Relaxed surfaces of Nb5N6 (Cmmm)

Miller indices refer to the conventional cell with roughly a = 4.3 Å, b = 13.1 Å, c = 4.3 Å. A slab's termination, or an adsorbate's site, needn't be the most stable one. Unless it was free, the lattice is the bulk crystal's, which may come from another functional.

A (010) slab (12 N and 10 Nb atoms), relaxed in RPBE:
22
Lattice="4.336 0 0 0 4.3442 0 0 0 26.2947" pbc="T T F"
N 0 0 7.363
N 2.168 2.172 7.482
Nb 2.168 0 7.816
Nb 0 2.172 7.819
N 2.168 0 9.769
N 0 2.172 9.765
Nb 2.168 2.172 9.845
Nb 2.168 0 11.805
Nb 0 2.172 11.843
N 2.168 2.172 12.129
N 0 0 12.176
N 0 2.172 14.119
N 2.168 0 14.166
Nb 0 0 14.451
Nb 2.168 2.172 14.489
Nb 2.168 0 16.449
N 0 0 16.529
N 2.168 2.172 16.525
Nb 0 0 18.476
Nb 2.168 2.172 18.478
N 2.168 0 18.813
N 0 2.172 18.931

A (010) slab with H added as an adsorbate (1 H, 24 N and 20 Nb atoms), relaxed in RPBE with the first 30 atoms held:
45
Lattice="4.336 4.3442 0 -4.336 4.3442 0 0 0 26.2947" pbc="T T F"
N 0 0 6.113
N 0 4.344 6.113
N -2.168 2.172 6.232
N 2.168 2.172 6.232
Nb 0 2.172 6.569
Nb -2.168 4.344 6.566
Nb 2.168 4.344 6.566
Nb 0 6.516 6.569
N 0 2.172 8.515
N -2.168 4.344 8.519
N 2.168 4.344 8.519
N 0 6.516 8.515
Nb -2.168 2.172 8.595
Nb 2.168 2.172 8.595
Nb 0 2.172 10.593
Nb -2.168 4.344 10.555
Nb 2.168 4.344 10.555
Nb 0 6.516 10.593
N 0 0 10.926
N -2.168 2.172 10.879
N 2.168 2.172 10.879
N 0 4.344 10.926
N 0 2.172 12.869
N -2.168 4.344 12.916
N 2.168 4.344 12.916
N 0 6.516 12.869
Nb 0 0 13.201
Nb -2.168 2.172 13.239
Nb 2.168 2.172 13.239
Nb 0 4.344 13.201
Nb -2.17 4.344 15.188
Nb 2.166 4.344 15.188
N 0 0.001 15.278
N -2.166 2.172 15.277
N 0 4.343 15.278
N -2.163 6.516 15.277
Nb -0.004 4.396 17.223
Nb -2.117 6.516 17.229
Nb 2.105 6.516 17.227
Nb -0.004 8.637 17.223
N -2.172 4.343 17.567
N 2.164 4.345 17.567
N -0.004 6.516 17.736
N -0.005 2.172 17.981
H -0.008 2.172 19.009
